Relaxed surfaces of TaNbAu2 (P4mm)

Miller indices refer to the conventional cell with roughly a = 3.4 Å, c = 6.3 Å. A slab's termination, or an adsorbate's site, needn't be the most stable one. Unless it was free, the lattice is the bulk crystal's, which may come from another functional.

A (001) slab (4 Au, 2 Nb and 2 Ta atoms, net moment 0.1 μB), relaxed in r2SCAN with the first 4 atoms held:
8
Lattice="3.4286 0 0 0 3.4286 0 0 0 25.4106" pbc="T T F"
Au 0 0 6.268
Nb 1.714 1.714 7.736
Ta 0 0 9.246
Au 1.714 1.714 10.702
Au 0 0 12.215
Nb 1.714 1.714 13.731
Ta 0 0 15.237
Au 1.714 1.714 16.685

A (001) slab with H added as an adsorbate (16 Au, 1 H, 8 Nb and 8 Ta atoms, net moment 0.1 μB), relaxed in r2SCAN with the first 16 atoms held:
33
Lattice="6.8572 0 0 0 6.8572 0 0 0 25.4106" pbc="T T F"
Au 0 0 6.268
Au 3.429 0 6.268
Au 0 3.429 6.268
Au 3.429 3.429 6.268
Nb 1.714 1.714 7.736
Nb 5.143 1.714 7.736
Nb 1.714 5.143 7.736
Nb 5.143 5.143 7.736
Ta 0 0 9.246
Ta 3.429 0 9.246
Ta 0 3.429 9.246
Ta 3.429 3.429 9.246
Au 1.714 1.714 10.702
Au 5.143 1.714 10.702
Au 1.714 5.143 10.702
Au 5.143 5.143 10.702
Au 3.429 0.056 12.206
Au 0 3.437 12.222
Au 3.429 3.379 12.239
Au 0 6.832 12.225
Nb 1.774 5.162 13.679
Nb 5.083 5.162 13.679
Nb 1.643 1.696 13.757
Nb 5.214 1.696 13.757
Ta 3.429 0.012 15.222
Ta 0 3.704 15.214
Ta 3.429 3.264 15.252
Ta 0 6.691 15.333
Au 1.593 1.782 16.649
Au 5.264 1.782 16.649
Au 1.935 5.041 16.762
Au 4.922 5.041 16.762
H 0 0.666 17.176

A (001) slab with H added as an adsorbate (16 Au, 1 H, 8 Nb and 8 Ta atoms, net moment 0.5 μB), relaxed in r2SCAN with the first 16 atoms held:
33
Lattice="6.8572 0 0 0 6.8572 0 0 0 25.4106" pbc="T T F"
Au 0 0 6.268
Au 3.429 0 6.268
Au 0 3.429 6.268
Au 3.429 3.429 6.268
Nb 1.714 1.714 7.736
Nb 5.143 1.714 7.736
Nb 1.714 5.143 7.736
Nb 5.143 5.143 7.736
Ta 0 0 9.246
Ta 3.429 0 9.246
Ta 0 3.429 9.246
Ta 3.429 3.429 9.246
Au 1.714 1.714 10.702
Au 5.143 1.714 10.702
Au 1.714 5.143 10.702
Au 5.143 5.143 10.702
Au 0.011 0.011 12.228
Au 3.413 0.004 12.207
Au 0.004 3.413 12.207
Au 3.426 3.426 12.232
Nb 5.151 1.684 13.733
Nb 1.684 5.151 13.733
Nb 5.158 5.158 13.684
Nb 1.717 1.717 13.759
Ta 3.463 3.463 15.231
Ta 6.789 3.471 15.201
Ta 3.471 6.789 15.201
Ta 0.039 0.039 15.348
Au 5.015 1.738 16.704
Au 1.808 1.808 16.663
Au 1.738 5.015 16.704
Au 5.12 5.12 16.746
H 0.512 0.512 17.197

A (001) slab with H added as an adsorbate (16 Au, 1 H, 8 Nb and 8 Ta atoms, net moment 2.1 μB), relaxed in r2SCAN with the first 16 atoms held:
33
Lattice="6.8572 0 0 0 6.8572 0 0 0 25.4106" pbc="T T F"
Au 0 0 6.268
Au 3.429 0 6.268
Au 0 3.429 6.268
Au 3.429 3.429 6.268
Nb 1.714 1.714 7.736
Nb 5.143 1.714 7.736
Nb 1.714 5.143 7.736
Nb 5.143 5.143 7.736
Ta 0 0 9.246
Ta 3.429 0 9.246
Ta 0 3.429 9.246
Ta 3.429 3.429 9.246
Au 1.714 1.714 10.702
Au 5.143 1.714 10.702
Au 1.714 5.143 10.702
Au 5.143 5.143 10.702
Au 0 0.05 12.234
Au 0 3.379 12.234
Au 3.429 3.488 12.215
Au 3.429 6.797 12.215
Nb 1.819 1.714 13.701
Nb 5.038 1.714 13.701
Nb 1.626 5.143 13.714
Nb 5.231 5.143 13.714
Ta 3.429 3.651 15.226
Ta 3.429 6.634 15.226
Ta 0 0.318 15.268
Ta 0 3.11 15.268
Au 1.44 5.143 16.666
Au 5.417 5.143 16.666
H 0 1.714 16.844
Au 2.051 1.714 16.755
Au 4.806 1.714 16.755

A (001) slab with Cl added as an adsorbate (16 Au, 1 Cl, 8 Nb and 8 Ta atoms, net moment 0.5 μB), relaxed in r2SCAN with the first 16 atoms held:
33
Lattice="6.8572 0 0 0 6.8572 0 0 0 25.4106" pbc="T T F"
Au 0 0 6.268
Au 3.429 0 6.268
Au 0 3.429 6.268
Au 3.429 3.429 6.268
Nb 1.714 1.714 7.736
Nb 5.143 1.714 7.736
Nb 1.714 5.143 7.736
Nb 5.143 5.143 7.736
Ta 0 0 9.246
Ta 3.429 0 9.246
Ta 0 3.429 9.246
Ta 3.429 3.429 9.246
Au 1.714 1.714 10.702
Au 5.143 1.714 10.702
Au 1.714 5.143 10.702
Au 5.143 5.143 10.702
Au 0 0.001 12.204
Au 3.429 0 12.226
Au 0 3.427 12.214
Au 3.429 3.429 12.204
Nb 1.68 1.75 13.74
Nb 5.177 1.75 13.74
Nb 1.677 5.108 13.741
Nb 5.18 5.108 13.741
Ta 3.429 6.85 15.143
Ta 0 0.005 15.169
Ta 3.429 3.431 15.169
Ta 0 3.427 15.379
Au 1.889 1.542 16.702
Au 4.968 1.542 16.702
Au 1.885 5.316 16.705
Au 4.972 5.316 16.705
Cl 0 3.443 17.89

A (001) slab with Cl added as an adsorbate (16 Au, 1 Cl, 8 Nb and 8 Ta atoms, net moment 2.9 μB), relaxed in r2SCAN with the first 16 atoms held:
33
Lattice="6.8572 0 0 0 6.8572 0 0 0 25.4106" pbc="T T F"
Au 1.714 1.714 6.258
Au 5.143 1.714 6.258
Au 1.714 5.143 6.258
Au 5.143 5.143 6.258
Ta 0 0 7.699
Ta 3.429 0 7.699
Ta 0 3.429 7.699
Ta 3.429 3.429 7.699
Nb 1.714 1.714 9.223
Nb 5.143 1.714 9.223
Nb 1.714 5.143 9.223
Nb 5.143 5.143 9.223
Au 0 0 10.702
Au 3.429 0 10.702
Au 0 3.429 10.702
Au 3.429 3.429 10.702
Au 1.714 1.714 12.214
Au 5.143 1.714 12.2
Au 1.714 5.143 12.2
Au 5.143 5.143 12.215
Ta 0.044 0.044 13.725
Ta 3.384 0.044 13.725
Ta 0.044 3.384 13.725
Ta 3.384 3.384 13.725
Nb 5.143 1.714 15.14
Nb 1.714 5.143 15.14
Nb 5.143 5.143 15.08
Nb 1.714 1.714 15.367
Au 3.61 3.61 16.693
Au 6.676 3.61 16.693
Au 3.61 6.676 16.693
Au 6.676 6.676 16.693
Cl 1.714 1.714 17.879
